Relaxed structures: P63/mmc Sm(0001) on P63mc GaN(0001)A

3 cells of Sm(0001) on 4 of GaN(0001)A, with [01-10] along [11-20]; the film is strained by +1.2% and +1.2% in the plane and −0.7% along its normal. The learned potential PET-MAD placed the film on the substrate, for up to three pairs of terminations. DFT then relaxed up to 6 Å on each side of the interface, with the rest of the substrate held and the rest of the film rigid, and the same atoms of each slab alone.

The interface (Ga36N36Sm12), relaxed in r2SCAN+rVV10:
84
Lattice="6.3647 0 0 -3.1824 5.512 0 0 0 46.08" pbc="T T F"
N 1.593 0.886 6.71
N -0.026 3.689 6.712
N 3.21 3.69 6.71
Ga 0.217 1.96 7.318
Ga 2.969 1.961 7.316
Ga 1.592 4.343 7.317
Ga -1.589 4.594 7.255
N 3.195 1.831 9.25
N 1.592 4.606 9.25
N -0.011 1.831 9.251
N -1.59 4.594 9.274
Ga 1.593 0.893 9.885
Ga 4.774 0.918 9.883
Ga -0.022 3.688 9.884
Ga 3.207 3.688 9.885
N 1.591 0.919 11.833
N 4.774 0.919 11.833
N 0 3.675 11.833
N 3.182 3.675 11.833
Ga 0 1.837 12.473
Ga 3.182 1.837 12.473
Ga -1.591 4.593 12.473
Ga 1.591 4.593 12.473
N 0 1.837 14.425
N 3.182 1.837 14.425
N -1.591 4.593 14.425
N 1.591 4.593 14.425
Ga 1.591 0.919 15.064
Ga 4.774 0.919 15.064
Ga 0 3.675 15.064
Ga 3.182 3.675 15.064
N 1.591 0.919 17.016
N 4.774 0.919 17.016
N 0 3.675 17.016
N 3.182 3.675 17.016
Ga 0 1.837 17.655
Ga 3.182 1.837 17.655
Ga -1.591 4.593 17.655
Ga 1.591 4.593 17.655
N 0 1.837 19.607
N 3.182 1.837 19.607
N -1.591 4.593 19.607
N 1.591 4.593 19.607
Ga 1.591 0.919 20.247
Ga 4.774 0.919 20.247
Ga 0 3.675 20.247
Ga 3.182 3.675 20.247
N 1.591 0.919 22.199
N 4.774 0.919 22.199
N 0 3.675 22.199
N 3.182 3.675 22.199
Ga 0 1.837 22.838
Ga 3.182 1.837 22.838
Ga -1.591 4.593 22.838
Ga 1.591 4.593 22.838
N 3.195 1.797 24.783
N 0.011 1.863 24.795
N -1.626 4.575 24.794
N 1.579 4.587 24.789
Ga 1.587 0.905 25.408
Ga 4.809 0.907 25.422
Ga 3.145 3.627 25.411
Ga -0.021 3.704 25.449
N 1.579 0.887 27.349
N 4.896 0.894 27.372
N 3.079 3.535 27.353
N -0.064 3.76 27.428
Ga 3.255 1.661 28.034
Ga 0.078 1.923 28.008
Ga -1.805 4.572 28.017
Ga 1.603 4.583 28.141
N 0.373 2.248 29.98
Sm -0.424 4.323 30.532
Sm 2.501 2.67 30.686
Sm 5.671 0.56 30.805
Sm 3.542 0.662 33.785
Sm 0.404 2.514 33.804
Sm 3.636 4.303 33.816
Sm 5.694 0.6 36.702
Sm 2.511 2.438 36.702
Sm -0.671 4.275 36.702
Sm 1.45 0.595 39.461
Sm 4.633 2.432 39.461
Sm 1.45 4.27 39.461

The strained slab of P63/mmc Sm(0001) alone (Sm12), relaxed in r2SCAN+rVV10:
12
Lattice="6.3647 0 0 -3.1824 5.512 0 0 0 21.6" pbc="T T F"
Sm 5.645 0.5 6.486
Sm 2.462 2.338 6.485
Sm -0.72 4.175 6.487
Sm 3.534 0.517 9.271
Sm 0.352 2.354 9.271
Sm 3.533 4.191 9.271
Sm 5.656 0.505 12.236
Sm 2.473 2.342 12.236
Sm -0.709 4.179 12.236
Sm 1.412 0.499 14.995
Sm 4.595 2.337 14.995
Sm 1.412 4.174 14.995

The interface (Ga36N36Sm12), relaxed in r2SCAN+rVV10:
84
Lattice="6.3647 0 0 -3.1824 5.512 0 0 0 48" pbc="T T F"
Ga 3.207 3.675 6.998
N 3.183 3.672 8.93
N 1.587 0.918 9.077
N 4.774 0.918 9.076
N -0.002 3.671 9.078
Ga -0.001 1.836 9.471
Ga 3.182 1.805 9.522
Ga -1.565 4.608 9.523
Ga 1.565 4.607 9.52
N 0.001 1.837 11.535
N 3.183 1.847 11.531
N -1.599 4.588 11.531
N 1.6 4.588 11.53
Ga 1.589 0.92 12.103
Ga 4.778 0.92 12.103
Ga 0.001 3.671 12.103
Ga 3.183 3.675 12.127
N 1.591 0.919 14.087
N 4.774 0.919 14.087
N 0 3.675 14.087
N 3.182 3.675 14.087
Ga 0 1.837 14.726
Ga 3.182 1.837 14.726
Ga -1.591 4.593 14.726
Ga 1.591 4.593 14.726
N 0 1.837 16.678
N 3.182 1.837 16.678
N -1.591 4.593 16.678
N 1.591 4.593 16.678
Ga 1.591 0.919 17.317
Ga 4.774 0.919 17.317
Ga 0 3.675 17.317
Ga 3.182 3.675 17.317
N 1.591 0.919 19.269
N 4.774 0.919 19.269
N 0 3.675 19.269
N 3.182 3.675 19.269
Ga 0 1.837 19.908
Ga 3.182 1.837 19.908
Ga -1.591 4.593 19.908
Ga 1.591 4.593 19.908
N 0 1.837 21.861
N 3.182 1.837 21.861
N -1.591 4.593 21.861
N 1.591 4.593 21.861
Ga 1.591 0.919 22.5
Ga 4.774 0.919 22.5
Ga 0 3.675 22.5
Ga 3.182 3.675 22.5
N 1.591 0.919 24.452
N 4.774 0.919 24.452
N 0 3.675 24.452
N 3.182 3.675 24.452
Ga 0 1.837 25.091
Ga 3.182 1.837 25.091
Ga -1.591 4.593 25.091
Ga 1.591 4.593 25.091
N 0.004 1.839 27.046
N 3.181 1.836 27.045
N -1.592 4.598 27.046
N 1.591 4.595 27.041
Ga 1.592 0.92 27.665
Ga 4.777 0.917 27.676
Ga 0.002 3.68 27.677
Ga 3.179 3.676 27.676
N 1.594 0.923 29.648
N 4.784 0.947 29.605
N -0.025 3.671 29.608
N 3.202 3.659 29.605
Ga 3.208 1.844 30.279
Ga -0.01 1.856 30.28
Ga -1.598 4.578 30.278
Sm 1.595 4.597 30.936
Sm 1.6 0.924 32.68
Sm -1.581 2.764 32.765
Sm 5.737 0.809 35.435
Sm 2.599 2.835 35.449
Sm -0.447 4.54 35.459
Sm 1.568 0.896 38.331
Sm 4.751 2.733 38.331
Sm 1.568 4.57 38.331
Sm 3.69 0.89 41.09
Sm 0.507 2.728 41.09
Sm 3.69 4.565 41.09
